Relaxed structures: P42/mnm MgF2(110) on Pmc21 AlGaN2(010) [wurtzite (10-10)]

3 cells of MgF2(110) on 4 of AlGaN2(010), with [001] along [100]; the film is strained by +4.6% and +3.8% in the plane and −1.3% along its normal. The learned potential PET-MAD placed the film on the substrate, for up to three pairs of terminations. DFT then relaxed up to 6 Å on each side of the interface, with the rest of the substrate held and the rest of the film rigid, and the same atoms of each slab alone.

The interface (32 Al, 72 F, 32 Ga, 36 Mg and 64 N atoms), relaxed in r2SCAN+rVV10:
236
Lattice="3.1415 0 0 0 20.351 0 0 0 53.76" pbc="T T F"
N 0 1.965 7.018
N 0 7.053 7.018
N 0 12.14 7.018
N 0 17.228 7.018
Ga 3.141 0.17 7.232
Ga 3.141 5.258 7.232
Ga 3.141 10.345 7.232
Ga 3.141 15.433 7.232
Al 1.572 2.531 7.781
Al 1.572 7.619 7.781
Al 1.572 12.707 7.781
Al 1.572 17.794 7.781
N 1.571 4.422 7.887
N 1.571 9.51 7.887
N 1.571 14.598 7.887
N 1.571 19.685 7.887
N 1.57 1.895 9.622
N 1.57 6.983 9.622
N 1.57 12.07 9.622
N 1.57 17.158 9.622
Al 1.571 0.012 9.706
Al 1.571 5.1 9.706
Al 1.571 10.187 9.706
Al 1.571 15.275 9.706
Ga 3.141 2.53 10.55
N 3.141 4.499 10.532
Ga 3.141 7.618 10.55
N 3.141 9.587 10.532
Ga 3.141 12.706 10.55
N 3.141 14.674 10.532
Ga 3.141 17.794 10.55
N 3.141 19.762 10.532
Ga 0 0.002 12.39
N 0 1.963 12.419
Ga 0 5.09 12.39
N 0 7.051 12.419
Ga 0 10.178 12.39
N 0 12.139 12.419
Ga 0 15.265 12.39
N 0 17.227 12.419
Al 1.571 2.544 13.291
N 1.571 4.433 13.328
Al 1.571 7.632 13.291
N 1.571 9.52 13.328
Al 1.571 12.719 13.291
N 1.571 14.608 13.328
Al 1.571 17.807 13.291
N 1.571 19.696 13.328
Al 1.571 0 15.093
N 1.571 1.889 15.056
Al 1.571 5.088 15.093
N 1.571 6.976 15.056
Al 1.571 10.176 15.093
N 1.571 12.064 15.056
Al 1.571 15.263 15.093
N 1.571 17.152 15.056
Ga 0 2.546 15.994
N 0 4.507 15.965
Ga 0 7.634 15.994
N 0 9.595 15.965
Ga 0 12.721 15.994
N 0 14.683 15.965
Ga 0 17.809 15.994
N 0 19.77 15.965
Ga 0 0.002 17.825
Ga 0 5.09 17.825
Ga 0 10.178 17.825
Ga 0 15.265 17.825
N 0 1.963 17.854
N 0 7.051 17.854
N 0 12.139 17.854
N 0 17.227 17.854
Al 1.571 2.544 18.726
Al 1.571 7.632 18.726
Al 1.571 12.719 18.726
Al 1.571 17.807 18.726
N 1.571 4.433 18.763
N 1.571 9.52 18.763
N 1.571 14.608 18.763
N 1.571 19.696 18.763
Al 1.571 0 20.528
N 1.571 1.889 20.491
Al 1.571 5.088 20.528
N 1.571 6.976 20.491
Al 1.571 10.176 20.528
N 1.571 12.064 20.491
Al 1.571 15.263 20.528
N 1.571 17.152 20.491
Ga 0 2.546 21.429
N 0 4.507 21.4
Ga 0 7.634 21.429
N 0 9.595 21.4
Ga 0 12.721 21.429
N 0 14.683 21.4
Ga 0 17.809 21.429
N 0 19.77 21.4
N 0.017 12.108 23.241
Ga 3.136 15.27 23.246
N 3.133 1.96 23.288
Ga 3.14 5.079 23.276
N 0.007 7.037 23.293
Ga 0.013 10.159 23.28
N 3.127 17.244 23.274
Ga 3.13 20.339 23.297
Al 1.589 12.719 24.048
Al 1.562 2.534 24.14
N 1.565 14.602 24.122
Al 1.554 17.824 24.123
N 1.569 4.436 24.24
Al 1.579 7.633 24.151
N 1.586 9.507 24.237
N 1.558 19.718 24.274
N 1.609 12.015 25.787
N 1.555 1.892 25.947
N 1.539 17.132 25.872
Al 1.568 5.148 26.034
N 1.581 7.032 25.952
Al 1.604 10.169 26.05
Al 1.554 15.224 25.95
Al 1.546 20.312 26.143
Ga 0.035 12.844 26.457
Ga 3.127 2.738 26.636
N 3.123 14.648 26.698
Ga 3.109 17.831 26.664
Ga 0.012 7.755 26.784
N 3.137 4.607 26.912
N 0.035 9.633 26.996
N 3.115 19.695 27.015
F 0.29 12.176 28.233
F 3.025 16.766 28.33
F 3.103 2.22 28.474
F 0.013 7.066 28.562
Mg 3.116 5.26 29.063
Mg 0.241 10.246 29.065
Mg 3.075 19.587 29.264
F 1.515 0.436 29.542
F 1.544 4.267 29.487
Mg 1.429 16.39 29.516
F 1.486 18.343 29.478
Mg 2.75 13.211 29.626
F 1.248 14.347 29.564
Mg 1.532 2.312 29.717
F 1.824 11.236 29.767
F 0.115 9.161 30.593
F 2.99 16.18 30.726
F 3.102 2.461 30.842
F 3.108 5.746 31.192
F 3.105 12.797 31.435
F 3.083 19.496 31.354
Mg 1.534 5.866 32.548
Mg 3.126 9.207 32.524
F 1.56 7.881 32.613
F 1.55 10.591 32.627
F 1.507 14.733 32.642
F 1.494 17.383 32.65
Mg 1.517 19.454 32.599
F 1.526 1.168 32.669
Mg 3.099 2.494 32.729
F 1.53 3.803 32.661
Mg 1.527 12.608 32.699
Mg 3.069 16.065 32.67
F 3.098 5.859 33.895
F 3.098 12.642 33.895
F 3.098 19.426 33.895
F 3.097 2.462 34.595
F 3.097 9.246 34.595
F 3.097 16.03 34.595
F 1.526 0.4 35.846
Mg 1.526 2.465 35.846
F 1.527 4.529 35.842
Mg 3.097 5.857 35.846
F 1.526 7.184 35.846
Mg 1.526 9.248 35.846
F 1.527 11.313 35.842
Mg 3.097 12.641 35.846
F 1.526 13.968 35.846
Mg 1.526 16.032 35.846
F 1.527 18.096 35.842
Mg 3.097 19.424 35.846
F 3.098 2.467 37.096
F 3.098 9.251 37.096
F 3.098 16.034 37.096
F 3.097 5.854 37.796
F 3.097 12.638 37.796
F 3.097 19.422 37.796
F 1.527 1.137 39.043
Mg 3.097 2.465 39.047
F 1.526 3.792 39.047
Mg 1.526 5.857 39.047
F 1.527 7.921 39.043
Mg 3.097 9.249 39.047
F 1.526 10.576 39.047
Mg 1.526 12.64 39.047
F 1.527 14.705 39.043
Mg 3.097 16.032 39.047
F 1.526 17.359 39.047
Mg 1.526 19.424 39.047
F 3.098 5.859 40.297
F 3.098 12.642 40.297
F 3.098 19.426 40.297
F 3.097 2.462 40.998
F 3.097 9.246 40.998
F 3.097 16.03 40.998
Mg 1.526 2.466 42.224
Mg 1.526 9.249 42.224
Mg 1.526 16.033 42.224
F 1.527 0.409 42.265
F 1.528 4.52 42.262
Mg 3.097 5.856 42.296
F 1.527 7.193 42.265
F 1.528 11.304 42.262
Mg 3.097 12.64 42.296
F 1.527 13.976 42.265
F 1.528 18.087 42.262
Mg 3.097 19.424 42.296
F 3.098 2.467 43.497
F 3.098 9.251 43.497
F 3.098 16.035 43.497
F 3.098 5.854 44.253
F 3.098 12.637 44.253
F 3.098 19.421 44.253
Mg 3.096 2.464 45.408
Mg 3.096 9.248 45.408
Mg 3.096 16.032 45.408
F 1.526 1.214 45.601
F 1.526 3.715 45.603
Mg 1.528 5.856 45.636
F 1.526 7.997 45.601
F 1.526 10.498 45.603
Mg 1.528 12.639 45.636
F 1.526 14.781 45.601
F 1.526 17.282 45.603
Mg 1.528 19.423 45.636
F 3.099 5.856 46.745
F 3.099 12.639 46.745
F 3.099 19.423 46.745

The strained slab of P42/mnm MgF2(110) alone (72 F and 36 Mg atoms), relaxed in r2SCAN+rVV10:
108
Lattice="3.1415 0 0 0 20.351 0 0 0 32" pbc="T T F"
F 3.097 2.462 6.709
F 3.097 9.246 6.709
F 3.097 16.03 6.709
Mg 1.526 2.462 7.803
Mg 1.526 9.246 7.803
Mg 1.526 16.03 7.803
F 1.527 0.322 7.856
F 1.527 4.603 7.854
F 1.527 7.106 7.856
F 1.527 11.386 7.854
F 1.527 13.89 7.856
F 1.527 18.17 7.854
Mg 3.098 5.854 8.038
Mg 3.098 12.638 8.038
Mg 3.098 19.422 8.038
F 3.097 2.463 9.205
F 3.097 9.247 9.205
F 3.097 16.03 9.205
F 3.098 5.854 9.952
F 3.098 12.638 9.952
F 3.098 19.422 9.952
F 1.527 1.125 11.19
Mg 3.098 2.462 11.157
F 1.527 3.799 11.192
Mg 1.527 5.854 11.223
F 1.527 7.909 11.19
Mg 3.098 9.246 11.157
F 1.527 10.583 11.192
Mg 1.527 12.638 11.223
F 1.527 14.693 11.19
Mg 3.098 16.029 11.157
F 1.527 17.367 11.192
Mg 1.527 19.422 11.223
F 3.098 5.855 12.449
F 3.098 12.639 12.449
F 3.098 19.423 12.449
F 3.098 2.459 13.15
F 3.098 9.242 13.15
F 3.098 16.026 13.15
F 1.526 0.397 14.401
Mg 1.527 2.461 14.4
F 1.528 4.526 14.397
Mg 3.097 5.853 14.4
F 1.526 7.18 14.401
Mg 1.527 9.245 14.4
F 1.528 11.309 14.397
Mg 3.097 12.637 14.4
F 1.526 13.964 14.401
Mg 1.527 16.029 14.4
F 1.528 18.093 14.397
Mg 3.097 19.421 14.4
F 3.098 2.463 15.651
F 3.098 9.247 15.651
F 3.098 16.031 15.651
F 3.098 5.851 16.351
F 3.098 12.634 16.351
F 3.098 19.418 16.351
F 1.528 1.134 17.598
Mg 3.097 2.462 17.601
F 1.526 3.789 17.602
Mg 1.527 5.853 17.602
F 1.528 7.918 17.598
Mg 3.097 9.245 17.601
F 1.526 10.572 17.602
Mg 1.527 12.637 17.602
F 1.528 14.701 17.598
Mg 3.097 16.029 17.601
F 1.526 17.356 17.602
Mg 1.527 19.421 17.602
F 3.098 5.855 18.852
F 3.098 12.639 18.852
F 3.098 19.423 18.852
F 3.098 2.459 19.552
F 3.098 9.242 19.552
F 3.098 16.026 19.552
F 1.527 0.405 20.82
Mg 1.527 2.462 20.779
F 1.528 4.517 20.817
F 1.527 7.189 20.82
Mg 1.527 9.246 20.779
F 1.528 11.3 20.817
F 1.527 13.973 20.82
Mg 1.527 16.029 20.779
F 1.528 18.084 20.817
Mg 3.098 5.853 20.85
Mg 3.098 12.637 20.85
Mg 3.098 19.42 20.85
F 3.098 2.464 22.052
F 3.098 9.248 22.052
F 3.098 16.031 22.052
F 3.099 5.85 22.807
F 3.099 12.634 22.807
F 3.099 19.418 22.807
Mg 3.097 2.461 23.963
Mg 3.097 9.245 23.963
Mg 3.097 16.028 23.963
F 1.527 1.21 24.155
F 1.526 3.711 24.157
Mg 1.529 5.852 24.191
F 1.527 7.994 24.155
F 1.526 10.495 24.157
Mg 1.529 12.636 24.191
F 1.527 14.778 24.155
F 1.526 17.279 24.157
Mg 1.529 19.419 24.191
F 3.1 5.852 25.3
F 3.1 12.636 25.3
F 3.1 19.419 25.3
